Relaxed crystal structures

Rb3TlH6 (P21/c), relaxed in r2SCAN:
{"group": "P2_1/n", "cell": {"a": 6.491, "b": 6.718, "c": 9.169, "beta": 89.93}, "sites": [["Tl", "2a", 0, 0, 0], ["Rb", "2d", 0, 0, 0.5], ["Rb", "4e", 0.99, 0.4551, 0.2514], ["H", "4e", 0.0803, 0.0357, 0.2079], ["H", "4e", 0.2489, 0.3304, 0.5353], ["H", "4e", 0.1678, 0.251, 0.9476]]}

Rb3InH6 (P21/c), relaxed in r2SCAN:
{"group": "P2_1/n", "cell": {"a": 6.493, "b": 6.5, "c": 9.166, "beta": 89.18}, "sites": [["In", "2a", 0, 0, 0], ["Rb", "2d", 0, 0, 0.5], ["Rb", "4e", 0.9925, 0.4696, 0.2481], ["H", "4e", 0.071, 0.021, 0.2068], ["H", "4e", 0.262, 0.3211, 0.5366], ["H", "4e", 0.1728, 0.2429, 0.9579]]}

Cs3InH6 (Fm-3m), relaxed in r2SCAN:
{"group": "Fm-3m", "cell": {"a": 9.557}, "sites": [["In", "4a", 0, 0, 0], ["Cs", "4b", 0.5, 0.5, 0.5], ["Cs", "8c", 0.25, 0.25, 0.25], ["H", "24e", 0.2045, 0, 0]]}

Cs3InH6 (C2/m), relaxed in r2SCAN:
{"group": "I2/m", "cell": {"a": 6.901, "b": 6.59, "c": 9.642, "beta": 86.7}, "sites": [["In", "2a", 0, 0, 0], ["Cs", "2c", 0, 0, 0.5], ["Cs", "4i", 0.4914, 0, 0.7407], ["H", "4i", 0.0551, 0, 0.199], ["H", "8j", 0.1956, 0.2108, 0.9635]]}

Cs3InH6 (C2/m), relaxed in r2SCAN:
{"group": "C2/m", "cell": {"a": 12.015, "b": 6.544, "c": 11.494, "beta": 102.59}, "sites": [["Cs", "4i", 0.0486, 0, 0.3334], ["Cs", "4i", 0.2736, 0, 0.6846], ["Cs", "4i", 0.3528, 0, 0.0858], ["In", "2a", 0, 0, 0], ["In", "2d", 0, 0.5, 0.5], ["H", "4i", 0.1175, 0, 0.9006], ["H", "4i", 0.5013, 0, 0.6695], ["H", "8j", 0.0863, 0.2113, 0.1041], ["H", "8j", 0.1188, 0.2884, 0.5264]]}

Cs3InH6 (I4/m), relaxed in r2SCAN:
{"group": "I4/m", "cell": {"a": 6.688, "c": 9.741}, "sites": [["Cs", "2a", 0, 0, 0], ["Cs", "4d", 0, 0.5, 0.25], ["In", "2b", 0, 0, 0.5], ["H", "4e", 0, 0, 0.2967], ["H", "8h", 0.2512, 0.3471, 0]]}

Cs3InH6 (R-3m), relaxed in r2SCAN:
{"group": "R-3m", "cell": {"a": 6.437, "c": 19.135}, "sites": [["In", "3a", 0, 0, 0], ["Cs", "3b", 0, 0, 0.5], ["Cs", "6c", 0, 0, 0.2743], ["H", "18h", 0.1457, 0.2914, 0.0577]]}

Cs3InH6 (I4/m), relaxed in r2SCAN:
{"group": "I4/m", "cell": {"a": 14.821, "c": 9.685}, "sites": [["In", "2a", 0, 0, 0], ["In", "8h", 0.1947, 0.405, 0], ["Cs", "2b", 0, 0, 0.5], ["Cs", "8h", 0.2581, 0.0841, 0], ["Cs", "4d", 0, 0.5, 0.25], ["Cs", "16i", 0.1074, 0.2138, 0.2775], ["H", "4e", 0, 0, 0.2033], ["H", "8h", 0.0598, 0.1189, 0], ["H", "8h", 0.3186, 0.4469, 0], ["H", "8h", 0.1555, 0.5337, 0], ["H", "8h", 0.0726, 0.3663, 0], ["H", "8h", 0.2399, 0.2797, 0], ["H", "16i", 0.1978, 0.4047, 0.2051]]}

Cs3InH6 (C2/m), relaxed in r2SCAN:
{"group": "C2/m", "cell": {"a": 18.652, "b": 18.613, "c": 6.891, "beta": 134.41}, "sites": [["In", "2a", 0, 0, 0], ["In", "2b", 0, 0.5, 0], ["In", "4e", 0.25, 0.25, 0], ["Cs", "4i", 0.2187, 0, 0.0148], ["Cs", "4g", 0, 0.2204, 0], ["Cs", "4h", 0, 0.138, 0.5], ["Cs", "4h", 0, 0.3777, 0.5], ["Cs", "8j", 0.2734, 0.1273, 0.5915], ["H", "4i", 0.0902, 0, 0.4057], ["H", "8j", 0.0815, 0.0748, 0.033], ["H", "4i", 0.1058, 0.5, 0.3969], ["H", "4i", 0.1041, 0.5, -0.0107], ["H", "4g", 0, 0.3938, 0], ["H", "8j", 0.3445, 0.2459, 0.4078], ["H", "8j", 0.3659, 0.2438, 0.0494], ["H", "8j", 0.2587, 0.3529, 0.0285]]}
